Relaxed structures: P63/mmc MoS2(0001) on Pm-3m KMgH3(110)

10 cells of MoS2(0001) on 4 of KMgH3(110), with [1-100] along [1-10]; the film is strained by +2.2% and +0.1% in the plane and −0.1% along its normal. The learned potential PET-MAD placed the film on the substrate, for up to three pairs of terminations. DFT then relaxed up to 6 Å on each side of the interface, with the rest of the substrate held and the rest of the film rigid, and the same atoms of each slab alone.

The strained slab of P63/mmc MoS2(0001) alone (40 Mo and 80 S atoms), relaxed in r2SCAN+rVV10:
120
Lattice="0 5.6194 0 -15.8941 0 0 0 0 35.84" pbc="T T F"
S -12.799 0.553 7.12
S -9.62 0.553 7.121
S -6.441 0.553 7.12
S -3.262 0.553 7.121
S -0.084 0.553 7.12
S -14.388 3.363 7.12
S -11.21 3.363 7.12
S -8.031 3.363 7.12
S -4.852 3.363 7.12
S -1.673 3.363 7.12
Mo -12.799 2.421 8.663
Mo -9.62 2.421 8.663
Mo -6.441 2.421 8.663
Mo -3.262 2.421 8.663
Mo -0.084 2.421 8.663
Mo -14.388 5.231 8.663
Mo -11.21 5.231 8.663
Mo -8.031 5.231 8.663
Mo -4.852 5.231 8.663
Mo -1.673 5.231 8.663
S -12.799 0.554 10.206
S -9.62 0.554 10.206
S -6.441 0.554 10.206
S -3.262 0.554 10.206
S -0.084 0.554 10.206
S -14.388 3.363 10.206
S -11.21 3.363 10.206
S -8.031 3.363 10.206
S -4.852 3.363 10.206
S -1.673 3.363 10.206
S -12.8 2.425 13.275
S -9.621 2.425 13.275
S -6.442 2.425 13.275
S -3.263 2.425 13.275
S -0.084 2.425 13.275
S -14.389 5.235 13.275
S -11.21 5.235 13.275
S -8.031 5.235 13.275
S -4.853 5.235 13.275
S -1.674 5.235 13.275
Mo -12.8 0.558 14.822
Mo -9.621 0.558 14.822
Mo -6.442 0.558 14.822
Mo -3.263 0.558 14.822
Mo -0.084 0.558 14.822
Mo -14.389 3.367 14.822
Mo -11.21 3.367 14.822
Mo -8.031 3.367 14.822
Mo -4.853 3.367 14.822
Mo -1.674 3.367 14.822
S -12.8 2.425 16.369
S -9.621 2.425 16.369
S -6.442 2.425 16.369
S -3.263 2.425 16.369
S -0.085 2.425 16.369
S -14.389 5.235 16.369
S -11.21 5.235 16.369
S -8.032 5.235 16.369
S -4.853 5.235 16.369
S -1.674 5.235 16.369
S -12.8 0.561 19.471
S -9.621 0.561 19.471
S -6.443 0.561 19.471
S -3.264 0.561 19.471
S -0.085 0.561 19.471
S -14.39 3.371 19.471
S -11.211 3.371 19.471
S -8.032 3.371 19.471
S -4.853 3.371 19.471
S -1.674 3.371 19.471
Mo -12.8 2.429 21.018
Mo -9.621 2.429 21.018
Mo -6.442 2.429 21.018
Mo -3.264 2.429 21.018
Mo -0.085 2.429 21.018
Mo -14.39 5.239 21.018
Mo -11.211 5.239 21.018
Mo -8.032 5.239 21.018
Mo -4.853 5.239 21.018
Mo -1.674 5.239 21.018
S -12.8 0.561 22.565
S -9.621 0.561 22.565
S -6.443 0.561 22.565
S -3.264 0.561 22.565
S -0.085 0.561 22.565
S -14.39 3.371 22.565
S -11.211 3.371 22.565
S -8.032 3.371 22.565
S -4.853 3.371 22.565
S -1.674 3.371 22.565
S -12.803 2.44 25.61
S -9.624 2.44 25.61
S -6.445 2.44 25.61
S -3.266 2.44 25.61
S -0.087 2.44 25.61
S -14.392 5.25 25.61
S -11.213 5.25 25.61
S -8.034 5.25 25.61
S -4.856 5.25 25.61
S -1.677 5.25 25.61
Mo -12.803 0.571 27.157
Mo -9.624 0.571 27.157
Mo -6.445 0.571 27.157
Mo -3.266 0.571 27.157
Mo -0.087 0.571 27.157
Mo -14.392 3.381 27.157
Mo -11.213 3.381 27.157
Mo -8.034 3.381 27.157
Mo -4.856 3.381 27.157
Mo -1.677 3.381 27.157
S -12.802 2.439 28.703
S -9.623 2.439 28.703
S -6.444 2.439 28.703
S -3.265 2.439 28.703
S -0.087 2.439 28.703
S -14.391 5.249 28.703
S -11.212 5.249 28.703
S -8.034 5.249 28.703
S -4.855 5.249 28.703
S -1.676 5.249 28.703
